Relaxed surfaces of Fe4O5 (Cmcm)

Miller indices refer to the conventional cell with roughly a = 2.9 Å, b = 9.8 Å, c = 12.6 Å. A slab's termination, or an adsorbate's site, needn't be the most stable one. Unless it was free, the lattice is the bulk crystal's, which may come from another functional.

A (130) slab with H added as an adsorbate (Fe32HO40, net moment 1 μB), relaxed in r2SCAN+U with the first 20 atoms held:
73
Lattice="6.6022 0 0 0 12.5926 0 0 0 22.9554" pbc="T T F"
O 0.779 3.147 5.879
Fe 2.68 3.143 6.222
Fe 6.461 1.541 6.518
Fe 6.467 4.758 6.519
O 4.346 1.866 6.58
O 4.354 4.429 6.584
O 1.779 0.561 6.927
O 1.784 5.724 6.925
Fe 3.734 0.075 7.039
Fe 3.735 6.215 7.037
O 5.694 12.245 7.147
O 5.698 6.651 7.15
Fe 1.026 7.699 7.376
O 3.12 8.031 7.393
O 3.127 10.852 7.397
Fe 1.018 11.196 7.378
Fe 4.526 9.441 7.77
O 0.076 9.448 7.895
Fe 4.723 3.147 8.123
O 2.637 3.147 8.34
Fe 1.796 1.402 8.731
O 6.412 1.861 8.689
O 6.41 4.433 8.688
Fe 1.794 4.891 8.731
O 3.672 0.533 8.99
O 3.671 5.764 8.991
Fe 5.697 6.301 9.104
Fe 5.699 12.587 9.103
O 1.02 6.794 9.378
O 1.022 12.089 9.38
Fe 2.93 7.793 9.553
Fe 2.932 11.093 9.554
O 5.021 8.06 9.752
O 5.022 10.83 9.756
Fe 0.02 9.445 9.99
O 4.707 3.148 10.27
O 2.066 9.443 10.295
Fe 0.082 3.144 10.475
O 1.652 1.805 10.723
O 1.649 4.487 10.725
Fe 3.787 1.484 10.904
Fe 3.787 4.811 10.903
O 5.684 0.465 11.146
O 5.68 5.835 11.15
Fe 1.017 6.297 11.357
Fe 1.018 12.59 11.359
O 3.027 6.82 11.518
O 3.031 12.068 11.519
Fe 4.934 7.755 11.712
Fe 4.935 11.134 11.714
O 0.318 8.141 11.892
O 0.317 10.746 11.896
Fe 1.902 9.442 12.274
O 4.036 9.446 12.254
O 0.066 3.142 12.527
Fe 2.187 3.15 12.662
Fe 5.682 1.448 13.069
O 3.651 1.736 13.077
O 3.659 4.567 13.077
Fe 5.682 4.842 13.067
O 1.041 0.505 13.296
O 1.033 5.783 13.293
Fe 2.973 6.368 13.429
Fe 2.975 12.524 13.429
O 4.909 6.976 13.624
O 4.918 11.934 13.622
Fe 0.184 7.643 13.976
O 2.195 8.126 13.966
O 2.204 10.759 13.971
Fe 0.191 11.245 13.979
Fe 3.786 9.446 14.288
O 5.785 9.45 14.869
H 5.919 9.45 15.823

A (130) slab with H added as an adsorbate (Fe32HO40, net moment 1 μB), relaxed in r2SCAN+U with the first 20 atoms held:
73
Lattice="6.6022 0 0 0 12.5926 0 0 0 22.9554" pbc="T T F"
O 0.779 3.147 5.879
Fe 2.68 3.143 6.222
Fe 6.461 1.541 6.518
Fe 6.467 4.758 6.519
O 4.346 1.866 6.58
O 4.354 4.429 6.584
O 1.779 0.561 6.927
O 1.784 5.724 6.925
Fe 3.734 0.075 7.039
Fe 3.735 6.215 7.037
O 5.694 12.245 7.147
O 5.698 6.651 7.15
Fe 1.026 7.699 7.376
O 3.12 8.031 7.393
O 3.127 10.852 7.397
Fe 1.018 11.196 7.378
Fe 4.526 9.441 7.77
O 0.076 9.448 7.895
Fe 4.723 3.147 8.123
O 2.637 3.147 8.34
Fe 1.788 1.406 8.729
O 6.406 1.867 8.672
O 6.404 4.428 8.672
Fe 1.786 4.888 8.729
O 3.665 0.51 8.994
O 3.665 5.787 8.994
Fe 5.69 0.008 9.104
Fe 5.688 6.286 9.105
O 1.011 6.787 9.356
O 1.012 12.097 9.359
Fe 2.927 7.797 9.548
Fe 2.93 11.09 9.549
O 5.066 8.104 9.739
O 5.067 10.787 9.743
Fe 0.024 9.446 9.973
O 1.97 9.444 10.119
O 4.688 3.148 10.251
Fe 0.053 3.144 10.471
O 1.621 1.807 10.722
O 1.619 4.486 10.724
Fe 3.753 1.496 10.913
Fe 3.753 4.8 10.911
O 5.67 0.516 11.097
O 5.666 5.786 11.1
Fe 0.999 6.306 11.337
Fe 1.001 12.584 11.341
O 3.01 6.843 11.501
O 3.014 12.046 11.504
Fe 4.907 7.706 11.74
Fe 4.91 11.186 11.741
O 0.265 8.134 11.8
O 0.267 10.755 11.801
Fe 1.956 9.439 12.281
O 4.171 9.447 12.258
O 0.002 3.143 12.545
Fe 2.155 3.15 12.678
Fe 5.663 1.415 13.067
O 3.561 1.742 13.061
O 3.566 4.561 13.064
Fe 5.648 4.867 13.065
O 1.008 0.407 13.299
O 0.997 5.88 13.294
Fe 2.964 6.379 13.449
Fe 2.971 12.517 13.45
O 4.925 6.861 13.566
O 4.938 12.041 13.565
Fe 0.259 7.679 13.917
Fe 0.273 11.199 13.92
O 2.322 8.096 14.06
O 2.335 10.799 14.074
Fe 3.837 9.448 14.283
O 5.914 9.444 14.78
H 6.089 9.443 15.726

A (130) slab with H added as an adsorbate (Fe32HO40, net moment 1 μB), relaxed in r2SCAN+U with the first 20 atoms held:
73
Lattice="6.6022 0 0 0 12.5926 0 0 0 22.9554" pbc="T T F"
O 0.779 3.147 5.879
Fe 2.68 3.143 6.222
Fe 6.461 1.541 6.518
Fe 6.467 4.758 6.519
O 4.346 1.866 6.58
O 4.354 4.429 6.584
O 1.779 0.561 6.927
O 1.784 5.724 6.925
Fe 3.734 0.075 7.039
Fe 3.735 6.215 7.037
O 5.694 12.245 7.147
O 5.698 6.651 7.15
Fe 1.026 7.699 7.376
O 3.12 8.031 7.393
O 3.127 10.852 7.397
Fe 1.018 11.196 7.378
Fe 4.526 9.441 7.77
O 0.076 9.448 7.895
Fe 4.723 3.147 8.123
O 2.637 3.147 8.34
Fe 1.794 1.401 8.74
O 6.416 1.869 8.675
O 6.4 4.423 8.674
Fe 1.779 4.883 8.733
O 3.667 0.514 9.005
O 3.666 5.778 8.995
Fe 5.703 0.013 9.105
Fe 5.688 6.285 9.107
O 1.012 6.763 9.358
O 1.02 12.092 9.363
Fe 2.925 7.778 9.531
Fe 2.938 11.108 9.546
O 5.062 8.106 9.727
O 5.059 10.801 9.735
O 1.976 9.448 10.032
Fe 0.018 9.46 9.955
O 4.694 3.146 10.263
Fe 0.054 3.113 10.487
O 1.628 1.773 10.743
O 1.612 4.468 10.746
Fe 3.753 1.498 10.933
Fe 3.764 4.804 10.914
O 5.69 0.534 11.083
O 5.655 5.794 11.113
Fe 0.982 6.293 11.352
Fe 1.011 12.528 11.367
O 2.997 6.832 11.492
O 3.01 12.025 11.563
Fe 4.907 7.719 11.733
Fe 4.905 11.181 11.733
O 0.263 8.13 11.758
O 0.266 10.709 11.756
Fe 2.003 9.255 12.127
O 4.05 9.466 12.185
O 0.017 3.125 12.573
Fe 2.161 3.214 12.665
Fe 5.734 1.393 13.066
O 3.53 1.785 13.072
O 3.603 4.599 13.078
Fe 5.654 4.9 13.097
O 0.985 5.92 13.306
O 1.056 0.207 13.367
Fe 2.944 6.406 13.447
O 4.979 12.136 13.487
Fe 3.019 12.583 13.491
O 4.885 6.946 13.557
Fe 0.159 11.085 13.947
Fe 0.265 7.854 13.969
O 2.342 8.183 14.001
Fe 4.04 9.268 14.309
O 5.959 9.47 14.613
O 2.754 10.981 14.698
H 2.528 11.101 15.625

A (130) slab with H added as an adsorbate (Fe32HO40, net moment 1 μB), relaxed in r2SCAN+U with the first 20 atoms held:
73
Lattice="6.6022 0 0 0 12.5926 0 0 0 22.9554" pbc="T T F"
O 0.779 3.147 5.879
Fe 2.68 3.143 6.222
Fe 6.461 1.541 6.518
Fe 6.467 4.758 6.519
O 4.346 1.866 6.58
O 4.354 4.429 6.584
O 1.779 0.561 6.927
O 1.784 5.724 6.925
Fe 3.734 0.075 7.039
Fe 3.735 6.215 7.037
O 5.694 12.245 7.147
O 5.698 6.651 7.15
Fe 1.026 7.699 7.376
O 3.12 8.031 7.393
O 3.127 10.852 7.397
Fe 1.018 11.196 7.378
Fe 4.526 9.441 7.77
O 0.076 9.448 7.895
Fe 4.723 3.147 8.123
O 2.637 3.147 8.34
Fe 1.813 1.385 8.746
O 6.42 1.867 8.684
O 6.395 4.42 8.67
Fe 1.789 4.886 8.724
O 3.684 0.522 8.975
O 3.667 5.783 8.987
Fe 5.695 6.297 9.1
Fe 5.714 12.582 9.117
O 1.015 6.781 9.355
O 1.035 12.095 9.365
Fe 2.927 7.793 9.556
Fe 2.934 11.079 9.559
O 5.076 8.102 9.747
O 5.073 10.783 9.738
Fe 0.021 9.466 9.988
O 4.656 3.136 10.234
O 1.983 9.429 10.207
Fe 0.003 3.109 10.39
O 1.585 4.478 10.716
O 1.618 1.821 10.75
Fe 3.768 1.456 10.912
Fe 3.749 4.799 10.895
O 5.696 0.506 11.088
O 5.656 5.779 11.075
Fe 0.974 6.301 11.352
Fe 1.064 12.556 11.41
O 3.011 6.776 11.474
O 3.064 12.119 11.452
Fe 4.89 7.706 11.741
O 0.269 8.133 11.814
O 0.264 10.72 11.772
Fe 4.851 11.21 11.751
O 4.046 9.431 12.142
Fe 1.935 9.409 12.364
O 6.506 3.124 12.522
Fe 1.933 3.249 12.482
O 3.51 4.461 13.038
Fe 5.691 4.918 13.049
Fe 5.849 1.255 13.076
O 3.674 1.879 13.059
O 0.995 5.873 13.294
O 1.047 0.292 13.363
H 3.873 2.773 13.41
Fe 2.951 6.304 13.417
O 4.914 6.775 13.525
O 4.993 12.033 13.552
Fe 3.008 12.485 13.614
O 2.336 8.054 13.919
O 2.29 10.587 13.916
Fe 0.267 10.929 13.916
Fe 0.239 7.79 13.972
Fe 3.967 9.375 14.263
O 5.877 9.376 14.592

A (130) slab with H added as an adsorbate (Fe32HO40, net moment 1 μB), relaxed in r2SCAN+U with the first 20 atoms held:
73
Lattice="6.6022 0 0 0 12.5926 0 0 0 22.9554" pbc="T T F"
O 0.779 3.147 5.879
Fe 2.68 3.143 6.222
Fe 6.461 1.541 6.518
Fe 6.467 4.758 6.519
O 4.346 1.866 6.58
O 4.354 4.429 6.584
O 1.779 0.561 6.927
O 1.784 5.724 6.925
Fe 3.734 0.075 7.039
Fe 3.735 6.215 7.037
O 5.694 12.245 7.147
O 5.698 6.651 7.15
Fe 1.026 7.699 7.376
O 3.12 8.031 7.393
O 3.127 10.852 7.397
Fe 1.018 11.196 7.378
Fe 4.526 9.441 7.77
O 0.076 9.448 7.895
Fe 4.723 3.147 8.123
O 2.637 3.147 8.34
Fe 1.803 1.391 8.744
O 6.416 1.868 8.68
O 6.395 4.422 8.67
Fe 1.786 4.887 8.724
O 3.688 0.521 8.974
O 3.665 5.783 8.985
Fe 5.691 6.296 9.098
Fe 5.716 12.584 9.116
O 1.013 6.784 9.356
O 1.039 12.1 9.368
Fe 2.923 7.798 9.55
Fe 2.94 11.085 9.559
O 5.068 8.105 9.738
O 5.081 10.788 9.746
Fe 0.022 9.464 9.992
O 4.653 3.14 10.237
O 1.987 9.436 10.21
Fe 0.003 3.115 10.405
O 1.58 4.48 10.722
O 1.615 1.822 10.75
Fe 3.769 1.456 10.903
Fe 3.746 4.803 10.896
O 5.701 0.513 11.087
O 5.655 5.785 11.077
Fe 0.972 6.31 11.351
Fe 1.072 12.556 11.408
O 3.009 6.781 11.467
O 3.072 12.132 11.454
Fe 4.885 7.71 11.731
O 0.26 8.146 11.8
O 0.274 10.725 11.787
Fe 4.861 11.219 11.759
O 4.045 9.441 12.141
Fe 1.947 9.419 12.363
O 6.503 3.13 12.528
Fe 1.954 3.249 12.489
O 3.514 4.49 13.048
Fe 5.878 1.262 13.062
O 3.59 1.9 13.062
Fe 5.671 4.925 13.055
O 0.981 5.891 13.294
O 1.049 0.297 13.364
Fe 2.943 6.323 13.415
H 3.891 2.723 13.492
O 4.905 6.799 13.522
O 5 12.074 13.558
Fe 3.018 12.489 13.615
O 2.325 8.076 13.897
O 2.305 10.604 13.919
Fe 0.262 10.962 13.944
Fe 0.223 7.805 13.959
Fe 3.971 9.413 14.264
O 5.875 9.393 14.596

A (130) slab with H added as an adsorbate (Fe32HO40, net moment 1 μB), relaxed in r2SCAN+U with the first 20 atoms held:
73
Lattice="6.6022 0 0 0 12.5926 0 0 0 22.9554" pbc="T T F"
O 0.779 3.147 5.879
Fe 2.68 3.143 6.222
Fe 6.461 1.541 6.518
Fe 6.467 4.758 6.519
O 4.346 1.866 6.58
O 4.354 4.429 6.584
O 1.779 0.561 6.927
O 1.784 5.724 6.925
Fe 3.734 0.075 7.039
Fe 3.735 6.215 7.037
O 5.694 12.245 7.147
O 5.698 6.651 7.15
Fe 1.026 7.699 7.376
O 3.12 8.031 7.393
O 3.127 10.852 7.397
Fe 1.018 11.196 7.378
Fe 4.526 9.441 7.77
O 0.076 9.448 7.895
Fe 4.723 3.147 8.123
O 2.637 3.147 8.34
Fe 1.772 1.411 8.732
O 6.391 1.866 8.672
O 6.41 4.439 8.681
Fe 1.788 4.89 8.73
O 3.667 0.525 8.977
O 3.668 5.792 8.989
Fe 5.682 0.018 9.108
Fe 5.694 6.293 9.097
O 1.01 6.81 9.358
O 0.995 12.114 9.368
Fe 2.925 7.805 9.543
Fe 2.906 11.101 9.532
O 5.066 8.111 9.726
O 5.064 10.777 9.722
Fe 0.022 9.453 9.973
O 1.983 9.45 10.188
O 4.694 3.151 10.26
Fe 0.059 3.183 10.511
O 1.597 1.824 10.729
O 1.634 4.521 10.723
Fe 3.754 1.487 10.901
Fe 3.764 4.806 10.9
O 5.662 5.822 11.11
O 5.624 0.442 11.155
Fe 0.992 6.334 11.343
O 3.018 12.073 11.429
Fe 1.02 12.588 11.375
O 3.01 6.827 11.473
Fe 4.894 7.716 11.714
Fe 4.816 11.215 11.682
O 0.267 8.178 11.789
O 0.261 10.742 11.78
O 4.052 9.458 12.124
Fe 1.949 9.481 12.327
O 0.055 3.228 12.541
Fe 2.182 3.155 12.647
O 3.657 1.784 13.021
Fe 5.673 1.465 13.096
O 3.585 4.58 13.066
Fe 5.651 4.911 13.086
O 0.841 0.431 13.293
O 0.963 5.954 13.306
Fe 2.924 6.366 13.409
Fe 2.855 0.04 13.489
O 4.855 6.936 13.558
O 4.985 11.973 13.697
O 2.314 8.156 13.904
O 2.338 10.75 13.888
Fe 0.377 10.926 13.855
Fe 0.212 7.824 13.951
Fe 4.021 9.202 14.202
O 5.909 9.469 14.592
H 4.789 11.621 14.574

A (130) slab with H added as an adsorbate (Fe32HO40, net moment 1 μB), relaxed in r2SCAN+U with the first 20 atoms held:
73
Lattice="6.6022 0 0 0 12.5926 0 0 0 22.9554" pbc="T T F"
O 0.779 3.147 5.879
Fe 2.68 3.143 6.222
Fe 6.461 1.541 6.518
Fe 6.467 4.758 6.519
O 4.346 1.866 6.58
O 4.354 4.429 6.584
O 1.779 0.561 6.927
O 1.784 5.724 6.925
Fe 3.734 0.075 7.039
Fe 3.735 6.215 7.037
O 5.694 12.245 7.147
O 5.698 6.651 7.15
Fe 1.026 7.699 7.376
O 3.12 8.031 7.393
O 3.127 10.852 7.397
Fe 1.018 11.196 7.378
Fe 4.526 9.441 7.77
O 0.076 9.448 7.895
Fe 4.723 3.147 8.123
O 2.637 3.147 8.34
Fe 1.771 1.409 8.731
O 6.388 1.86 8.683
O 6.402 4.426 8.678
Fe 1.787 4.89 8.731
O 3.657 0.509 8.993
O 3.669 5.781 8.989
Fe 5.694 6.29 9.098
Fe 5.669 12.584 9.107
O 1.012 6.785 9.359
O 0.998 12.105 9.36
Fe 2.923 7.791 9.542
O 5.08 10.764 9.64
Fe 2.931 11.093 9.554
O 5.066 8.095 9.736
Fe 6.6 9.479 9.967
O 1.984 9.437 10.175
O 4.681 3.141 10.263
Fe 0.045 3.164 10.482
O 1.583 1.822 10.733
O 1.614 4.496 10.73
Fe 3.746 1.481 10.897
Fe 3.752 4.8 10.906
O 5.658 5.796 11.104
O 5.618 0.44 11.183
Fe 0.952 12.574 11.332
Fe 0.979 6.311 11.352
O 2.999 6.803 11.475
O 2.943 12.119 11.487
Fe 4.888 7.702 11.717
Fe 4.86 11.138 11.726
O 0.265 8.157 11.801
O 0.358 10.711 11.79
O 3.995 9.398 12.135
Fe 1.95 9.439 12.291
O 0.011 3.2 12.554
Fe 2.15 3.168 12.633
O 3.594 1.741 13.048
Fe 5.637 1.49 13.099
O 3.552 4.555 13.063
Fe 5.658 4.923 13.089
O 0.923 0.393 13.321
O 0.973 5.945 13.317
Fe 2.924 6.362 13.418
Fe 2.838 12.569 13.38
O 4.872 6.879 13.556
Fe 0.203 7.83 13.948
O 2.3 8.157 13.905
O 2.361 10.754 13.909
Fe 0.338 10.945 13.887
O 4.859 12.127 13.879
Fe 3.979 9.291 14.227
O 5.88 9.47 14.587
H 4.841 11.846 14.801

A (130) slab with H added as an adsorbate (Fe32HO40, net moment 1 μB), relaxed in r2SCAN+U with the first 20 atoms held:
73
Lattice="6.6022 0 0 0 12.5926 0 0 0 22.9554" pbc="T T F"
O 0.779 3.147 5.879
Fe 2.68 3.143 6.222
Fe 6.461 1.541 6.518
Fe 6.467 4.758 6.519
O 4.346 1.866 6.58
O 4.354 4.429 6.584
O 1.779 0.561 6.927
O 1.784 5.724 6.925
Fe 3.734 0.075 7.039
Fe 3.735 6.215 7.037
O 5.694 12.245 7.147
O 5.698 6.651 7.15
Fe 1.026 7.699 7.376
O 3.12 8.031 7.393
O 3.127 10.852 7.397
Fe 1.018 11.196 7.378
Fe 4.526 9.441 7.77
O 0.076 9.448 7.895
Fe 4.723 3.147 8.123
O 2.637 3.147 8.34
Fe 1.791 1.404 8.738
O 6.414 1.871 8.671
O 6.398 4.429 8.674
Fe 1.773 4.88 8.731
O 3.669 0.516 9.002
O 3.657 5.779 8.989
Fe 5.706 0.019 9.104
Fe 5.673 6.285 9.103
O 0.998 6.776 9.349
O 1.024 12.093 9.368
Fe 2.91 7.785 9.524
Fe 2.944 11.115 9.55
O 5.037 8.117 9.692
O 5.068 10.81 9.743
Fe 0.005 9.461 9.958
O 1.974 9.455 10.071
O 4.694 3.154 10.265
Fe 0.055 3.122 10.501
O 1.628 1.789 10.733
O 1.599 4.487 10.751
Fe 3.753 1.508 10.93
Fe 3.759 4.808 10.908
O 5.694 0.548 11.085
O 5.639 5.816 11.114
Fe 0.97 6.336 11.326
Fe 1.015 12.551 11.369
O 2.988 6.813 11.464
O 3.02 12.067 11.556
Fe 4.868 7.749 11.703
O 0.207 8.154 11.723
Fe 4.918 11.211 11.742
O 0.274 10.734 11.781
Fe 1.966 9.335 12.146
O 4.059 9.503 12.161
O 0.023 3.133 12.567
Fe 2.156 3.243 12.66
Fe 5.737 1.413 13.072
O 3.528 1.82 13.073
O 3.608 4.636 13.08
Fe 5.643 4.941 13.101
O 0.93 5.959 13.306
O 1.059 0.248 13.368
Fe 2.917 6.447 13.418
Fe 3.021 0.024 13.484
O 4.972 12.163 13.507
O 4.819 7.032 13.564
Fe 0.2 7.885 13.932
O 2.292 8.255 13.893
Fe 0.184 11.12 13.974
Fe 4.023 9.293 14.267
O 5.935 9.508 14.604
O 2.683 10.998 14.683
H 2.553 11.147 15.624

A (130) slab with H added as an adsorbate (Fe32HO40, net moment 1 μB), relaxed in r2SCAN+U with the first 20 atoms held:
73
Lattice="6.6022 0 0 0 12.5926 0 0 0 22.9554" pbc="T T F"
O 0.779 3.147 5.879
Fe 2.68 3.143 6.222
Fe 6.461 1.541 6.518
Fe 6.467 4.758 6.519
O 4.346 1.866 6.58
O 4.354 4.429 6.584
O 1.779 0.561 6.927
O 1.784 5.724 6.925
Fe 3.734 0.075 7.039
Fe 3.735 6.215 7.037
O 5.694 12.245 7.147
O 5.698 6.651 7.15
Fe 1.026 7.699 7.376
O 3.12 8.031 7.393
O 3.127 10.852 7.397
Fe 1.018 11.196 7.378
Fe 4.526 9.441 7.77
O 0.076 9.448 7.895
Fe 4.723 3.147 8.123
O 2.637 3.147 8.34
Fe 1.782 1.399 8.732
O 6.402 1.862 8.679
O 6.393 4.434 8.675
Fe 1.776 4.878 8.725
O 3.665 0.509 8.991
O 3.663 5.788 8.994
Fe 5.686 6.288 9.102
Fe 5.687 12.587 9.111
O 0.999 6.787 9.366
O 1.008 12.086 9.36
Fe 2.915 7.781 9.543
Fe 2.932 11.094 9.549
O 5.069 10.766 9.649
O 5.055 8.103 9.757
Fe 6.575 9.5 9.96
O 1.972 9.427 10.187
O 4.688 3.137 10.262
Fe 0.06 3.123 10.489
O 1.625 1.807 10.717
O 1.616 4.488 10.711
Fe 3.763 1.464 10.904
Fe 3.749 4.782 10.896
O 5.654 0.455 11.134
O 5.638 5.825 11.132
Fe 0.977 6.292 11.342
Fe 0.981 12.574 11.362
O 2.989 6.802 11.497
O 2.949 12.079 11.491
Fe 4.871 7.714 11.729
Fe 4.852 11.13 11.733
O 0.261 8.146 11.847
O 0.344 10.698 11.81
Fe 1.878 9.433 12.247
O 3.936 9.391 12.204
O 0.041 3.135 12.529
Fe 2.155 3.102 12.67
Fe 5.657 1.407 13.093
O 3.63 1.718 13.058
O 3.61 4.558 13.074
Fe 5.639 4.82 13.056
O 0.994 0.494 13.297
O 0.981 5.787 13.272
Fe 2.915 6.353 13.421
Fe 2.972 12.487 13.408
O 4.87 6.958 13.598
O 4.867 11.924 13.746
O 2.155 8.104 13.948
O 2.159 10.734 13.934
Fe 0.13 11.227 13.92
Fe 0.152 7.648 13.955
Fe 3.759 9.477 14.259
O 5.756 9.401 14.826
H 5.89 9.439 15.778

A (130) slab with H added as an adsorbate (Fe32HO40, net moment 1 μB), relaxed in r2SCAN+U with the first 20 atoms held:
73
Lattice="6.6022 0 0 0 12.5926 0 0 0 22.9554" pbc="T T F"
O 0.779 3.147 5.879
Fe 2.68 3.143 6.222
Fe 6.461 1.541 6.518
Fe 6.467 4.758 6.519
O 4.346 1.866 6.58
O 4.354 4.429 6.584
O 1.779 0.561 6.927
O 1.784 5.724 6.925
Fe 3.734 0.075 7.039
Fe 3.735 6.215 7.037
O 5.694 12.245 7.147
O 5.698 6.651 7.15
Fe 1.026 7.699 7.376
O 3.12 8.031 7.393
O 3.127 10.852 7.397
Fe 1.018 11.196 7.378
Fe 4.526 9.441 7.77
O 0.076 9.448 7.895
Fe 4.723 3.147 8.123
O 2.637 3.147 8.34
Fe 1.78 1.398 8.735
O 6.405 1.862 8.678
O 6.397 4.438 8.674
Fe 1.778 4.878 8.721
O 3.671 0.519 8.98
O 3.667 5.793 8.992
Fe 5.691 0.004 9.119
Fe 5.689 6.286 9.1
O 1 6.803 9.36
O 1.001 12.085 9.366
Fe 2.919 7.782 9.54
Fe 2.918 11.097 9.534
O 5.061 8.114 9.742
O 5.057 10.775 9.732
Fe 6.588 9.486 9.949
O 1.964 9.429 10.189
O 4.694 3.138 10.261
Fe 0.069 3.136 10.505
O 1.626 1.801 10.721
O 1.629 4.504 10.697
Fe 3.756 1.466 10.91
Fe 3.755 4.781 10.895
O 5.645 0.445 11.132
O 5.645 5.838 11.124
Fe 0.986 6.299 11.338
O 2.997 12.049 11.445
Fe 1.027 12.571 11.4
O 2.999 6.823 11.487
Fe 4.877 7.72 11.72
O 0.27 8.158 11.832
O 0.281 10.702 11.787
Fe 4.804 11.226 11.767
O 3.969 9.428 12.166
Fe 1.874 9.45 12.244
O 0.064 3.185 12.518
Fe 2.172 3.099 12.688
O 3.664 1.743 13.044
Fe 5.647 1.419 13.09
O 3.612 4.58 13.073
Fe 5.643 4.838 13.051
O 0.867 0.536 13.286
O 0.991 5.817 13.266
Fe 2.924 6.371 13.413
Fe 2.917 12.549 13.537
O 4.884 6.973 13.577
O 4.932 11.76 13.638
O 2.181 8.12 13.93
O 2.141 10.715 13.899
Fe 0.183 11.195 13.942
Fe 0.166 7.669 13.951
Fe 3.79 9.521 14.223
O 5.766 9.362 14.866
H 5.876 9.374 15.821

A (130) slab with H added as an adsorbate (Fe32HO40, net moment 1 μB), relaxed in r2SCAN+U with the first 20 atoms held:
73
Lattice="6.6022 0 0 0 12.5926 0 0 0 22.9554" pbc="T T F"
O 0.779 3.147 5.879
Fe 2.68 3.143 6.222
Fe 6.461 1.541 6.518
Fe 6.467 4.758 6.519
O 4.346 1.866 6.58
O 4.354 4.429 6.584
O 1.779 0.561 6.927
O 1.784 5.724 6.925
Fe 3.734 0.075 7.039
Fe 3.735 6.215 7.037
O 5.694 12.245 7.147
O 5.698 6.651 7.15
Fe 1.026 7.699 7.376
O 3.12 8.031 7.393
O 3.127 10.852 7.397
Fe 1.018 11.196 7.378
Fe 4.526 9.441 7.77
O 0.076 9.448 7.895
Fe 4.723 3.147 8.123
O 2.637 3.147 8.34
Fe 1.784 1.408 8.73
O 6.403 1.864 8.675
O 6.401 4.431 8.675
Fe 1.782 4.886 8.729
O 3.666 0.508 8.995
O 3.665 5.789 8.996
Fe 5.691 0.009 9.107
Fe 5.69 6.286 9.108
O 1.007 6.792 9.358
O 1.009 12.094 9.36
Fe 2.925 7.783 9.545
Fe 2.928 11.101 9.544
O 5.057 8.108 9.737
O 5.058 10.783 9.741
Fe 0.011 9.446 9.956
O 1.968 9.443 10.104
O 4.697 3.147 10.265
Fe 0.072 3.145 10.496
O 1.634 1.8 10.711
O 1.633 4.495 10.711
Fe 3.762 1.494 10.912
Fe 3.761 4.799 10.911
O 5.659 0.491 11.116
O 5.655 5.807 11.118
Fe 0.997 6.316 11.35
Fe 0.999 12.571 11.351
O 3.015 6.83 11.512
O 3.019 12.062 11.511
Fe 4.901 7.717 11.74
Fe 4.904 11.173 11.743
O 0.256 8.141 11.794
O 0.258 10.747 11.796
Fe 1.951 9.443 12.211
O 4.09 9.446 12.252
O 0.06 3.147 12.536
Fe 2.176 3.146 12.696
Fe 5.67 1.439 13.07
O 3.631 1.728 13.088
O 3.631 4.57 13.087
Fe 5.669 4.859 13.071
O 1.014 0.5 13.258
O 1.008 5.797 13.259
Fe 2.943 6.373 13.45
Fe 2.946 12.515 13.449
O 4.929 6.953 13.6
O 4.935 11.943 13.599
Fe 0.215 7.703 13.941
Fe 0.219 11.189 13.942
O 2.212 8.073 14.079
O 2.215 10.816 14.078
Fe 3.76 9.438 14.288
O 5.786 9.446 14.839
H 5.935 9.448 15.79

A (130) slab with H added as an adsorbate (Fe32HO40, net moment 1 μB), relaxed in r2SCAN+U with the first 20 atoms held:
73
Lattice="6.6022 0 0 0 12.5926 0 0 0 22.9554" pbc="T T F"
O 0.779 3.147 5.879
Fe 2.68 3.143 6.222
Fe 6.461 1.541 6.518
Fe 6.467 4.758 6.519
O 4.346 1.866 6.58
O 4.354 4.429 6.584
O 1.779 0.561 6.927
O 1.784 5.724 6.925
Fe 3.734 0.075 7.039
Fe 3.735 6.215 7.037
O 5.694 12.245 7.147
O 5.698 6.651 7.15
Fe 1.026 7.699 7.376
O 3.12 8.031 7.393
O 3.127 10.852 7.397
Fe 1.018 11.196 7.378
Fe 4.526 9.441 7.77
O 0.076 9.448 7.895
Fe 4.723 3.147 8.123
O 2.637 3.147 8.34
Fe 1.793 1.402 8.739
O 6.417 1.87 8.673
O 6.398 4.428 8.672
Fe 1.774 4.88 8.731
O 3.671 0.514 9.002
O 3.66 5.777 8.989
Fe 5.709 0.017 9.105
Fe 5.677 6.284 9.103
O 1.001 6.776 9.351
O 1.026 12.092 9.368
Fe 2.914 7.782 9.525
Fe 2.948 11.11 9.551
O 5.042 8.113 9.698
O 5.072 10.807 9.745
Fe 0.01 9.456 9.958
O 1.979 9.451 10.071
O 4.695 3.153 10.264
Fe 0.057 3.119 10.5
O 1.634 1.783 10.737
O 1.602 4.483 10.745
Fe 3.757 1.504 10.931
Fe 3.76 4.807 10.907
O 5.698 0.544 11.086
O 5.642 5.811 11.114
Fe 0.973 6.329 11.332
Fe 1.018 12.544 11.372
O 2.994 6.808 11.466
O 3.025 12.052 11.559
Fe 4.878 7.741 11.708
O 0.218 8.15 11.729
Fe 4.925 11.2 11.747
O 0.279 10.728 11.785
Fe 1.976 9.332 12.152
O 4.063 9.495 12.163
O 0.029 3.127 12.571
Fe 2.16 3.229 12.664
Fe 5.744 1.403 13.073
O 3.538 1.811 13.072
O 3.611 4.624 13.08
Fe 5.643 4.926 13.099
O 0.941 5.951 13.304
O 1.068 0.243 13.368
Fe 2.925 6.438 13.419
Fe 3.03 0.014 13.484
O 4.982 12.152 13.51
O 4.832 7.014 13.564
Fe 0.215 7.878 13.936
O 2.306 8.246 13.903
Fe 0.204 11.112 13.987
Fe 4.037 9.285 14.269
O 5.948 9.502 14.606
O 2.677 10.995 14.69
H 2.638 11.168 15.635
